Relaxed point defects in V6C5 (P3112)

Each is one defect in a periodic cell, named by the atoms that it adds and removes. Nearby atoms may have rearranged, and its site needn't be the most stable one. Unless it was free, the lattice is the bulk crystal's, which may come from another functional.

Si in place of one V atom (C45SiV53), relaxed in r2SCAN:
99
Lattice="-7.6242 -4.4018 0 7.6242 -4.4018 0 0 0 14.3" pbc="T T T"
C -0.844 -6.357 0.001
C 1.719 -4.878 0
C -5.947 -3.434 0.001
C -0.864 -3.432 0
C 4.219 -3.434 0
C -3.385 -1.955 0
C 1.698 -1.954 0
C -0.823 -0.474 0.001
V -1.628 -5.002 1.093
V 3.455 -5.001 1.089
V 0.915 -0.6 1.089
V -4.161 -6.231 1.18
V 0.922 -6.231 1.178
V -4.377 -3.425 1.171
V 0.707 -3.423 1.168
V 5.788 -3.424 1.167
V -1.618 -1.828 1.183
C -2.547 -6.342 2.383
C 2.541 -6.337 2.383
C -5.082 -4.883 2.384
C 0.003 -4.874 2.382
C 5.077 -4.875 2.385
C 0.004 -1.942 2.385
V -0.925 -6.223 3.576
V 4.16 -6.23 3.587
V -5.784 -3.423 3.589
V -0.707 -3.424 3.6
V 4.388 -3.422 3.619
V 1.615 -1.819 3.609
V -3.456 -4.999 3.678
V 1.625 -5.006 3.692
V -0.916 -0.601 3.662
C -1.625 -7.829 4.79
C -4.239 -6.355 4.769
C 0.826 -6.384 4.786
C -1.717 -4.874 4.764
C 3.361 -4.874 4.767
C -6.826 -4.83 4.791
C -4.22 -3.43 4.765
C 0.865 -3.434 4.769
C -1.697 -1.952 4.767
Si 0.065 -7.713 5.864
V -2.477 -6.467 5.929
V 2.62 -6.465 5.931
V -5.217 -4.887 5.946
V -0.141 -4.877 5.943
V 4.932 -4.894 5.943
V -2.483 -3.315 5.854
V 2.603 -3.31 5.859
V 0.067 -2.082 5.931
C 1.631 -7.818 7.122
C -0.824 -6.395 7.125
C 4.226 -3.431 7.148
C 1.681 -1.959 7.149
C -0.866 -3.432 7.155
C -3.398 -1.967 7.154
V -1.753 -7.711 8.36
V 0.788 -6.466 8.373
V -6.656 -4.894 8.445
V -1.558 -4.906 8.434
V 3.517 -4.895 8.445
V -4.322 -3.304 8.355
V 0.778 -3.302 8.367
V -1.774 -2.097 8.359
V 3.318 -2.085 8.353
C 0.001 -7.853 9.532
C -2.539 -6.343 9.526
C 2.546 -6.341 9.537
C -5.087 -4.897 9.528
C -0.002 -4.892 9.535
C 5.082 -4.899 9.534
C -2.546 -3.461 9.527
C 2.542 -3.453 9.532
C -0.001 -1.941 9.535
V -3.516 -4.895 10.612
V 1.567 -4.896 10.62
V 6.648 -4.897 10.621
V 1.762 -7.706 10.7
V -0.777 -6.488 10.71
V -0.778 -3.308 10.698
V 4.307 -3.303 10.694
V -3.319 -2.089 10.709
V 1.766 -2.085 10.709
C 0.858 -6.366 11.917
C -4.221 -3.434 11.915
C 0.862 -3.433 11.917
C 5.944 -3.434 11.915
C -1.683 -1.966 11.916
C 3.401 -1.965 11.915
V -2.611 -6.479 13.131
V 2.47 -6.481 13.135
V -4.935 -4.891 13.12
V 0.146 -4.89 13.121
V 5.229 -4.89 13.12
V -0.071 -2.076 13.132
V -0.061 -7.715 13.213
V -2.603 -3.311 13.212
V 2.478 -3.311 13.212
C -3.364 -4.877 14.299

Si in place of one C atom (C44SiV54), relaxed in r2SCAN:
99
Lattice="-7.6242 -4.4018 0 7.6242 -4.4018 0 0 0 14.3" pbc="T T T"
V -4.173 -6.249 1.144
V -1.631 -5.002 1.078
V 3.453 -5.002 1.083
V 0.722 -3.428 1.138
V 0.905 -0.592 1.058
V 0.924 -6.237 1.169
V -4.383 -3.424 1.151
V 5.789 -3.43 1.158
V -1.621 -1.828 1.161
C -5.143 -4.88 2.336
C 0.018 -1.911 2.346
C -2.56 -6.359 2.359
C 2.547 -6.344 2.375
C 0.016 -4.876 2.368
C 5.081 -4.887 2.372
V -0.833 -6.382 3.473
V -3.614 -5.053 3.55
V -0.61 -3.346 3.531
V 4.165 -6.237 3.589
V -5.804 -3.417 3.598
V 4.373 -3.441 3.597
V 1.613 -1.836 3.59
V 1.642 -5.002 3.67
V -0.907 -0.586 3.664
C 0.855 -6.363 4.767
C 3.368 -4.88 4.761
Si -1.768 -4.849 4.767
C 5.955 -3.458 4.762
C -4.223 -3.431 4.767
C 0.89 -3.428 4.771
C 3.371 -1.981 4.761
C -1.682 -1.929 4.772
C 0.827 -0.477 4.773
V 0.07 -7.725 5.863
V 2.598 -6.471 5.936
V -5.223 -4.89 5.945
V 4.938 -4.88 5.944
V 2.596 -3.324 5.869
V 0.084 -2.067 5.936
V -2.49 -6.603 6.002
V -2.514 -3.147 5.983
V 0.027 -4.892 6.06
C -0.852 -6.38 7.166
C 4.197 -6.311 7.197
C 4.205 -3.462 7.188
C -5.939 -3.436 7.158
C -0.855 -3.407 7.174
C 1.69 -1.957 7.161
V -1.753 -7.714 8.395
V 0.78 -6.486 8.364
V -4.309 -3.296 8.382
V 0.782 -3.298 8.375
V -1.757 -2.065 8.389
V 3.314 -2.084 8.372
V -6.649 -4.892 8.45
V -1.566 -4.89 8.455
V 3.507 -4.89 8.475
C 0 -7.854 9.543
C -2.539 -6.337 9.542
C -5.082 -4.892 9.538
C -0.003 -4.893 9.544
C -2.54 -3.447 9.545
C -0.001 -1.933 9.543
C 2.536 -6.341 9.551
C 5.079 -4.891 9.554
C 2.537 -3.445 9.551
V -3.514 -4.891 10.624
V 1.565 -4.892 10.629
V 6.651 -4.891 10.632
V 1.758 -7.709 10.708
V -0.777 -6.484 10.717
V -0.781 -3.301 10.705
V 4.303 -3.3 10.708
V -3.321 -2.081 10.724
V 1.761 -2.077 10.72
C -4.226 -6.362 11.915
C 0.856 -6.364 11.917
C -4.221 -3.432 11.917
C 0.858 -3.431 11.916
C 5.942 -3.43 11.917
C -1.686 -1.963 11.918
V -2.615 -6.477 13.128
V 2.472 -6.472 13.126
V -4.941 -4.887 13.109
V 0.144 -4.889 13.116
V 5.22 -4.889 13.114
V -0.074 -2.076 13.125
V -0.064 -7.713 13.204
V -2.604 -3.314 13.209
V 2.478 -3.314 13.201
C 1.676 -7.83 14.283
C -0.847 -6.354 14.289
C -3.367 -4.88 14.288
C 1.719 -4.877 14.29
C 6.793 -4.877 14.283
C -0.864 -3.436 14.291
C 4.215 -3.435 14.29
C -3.387 -1.957 14.295
C 1.692 -1.953 14.279
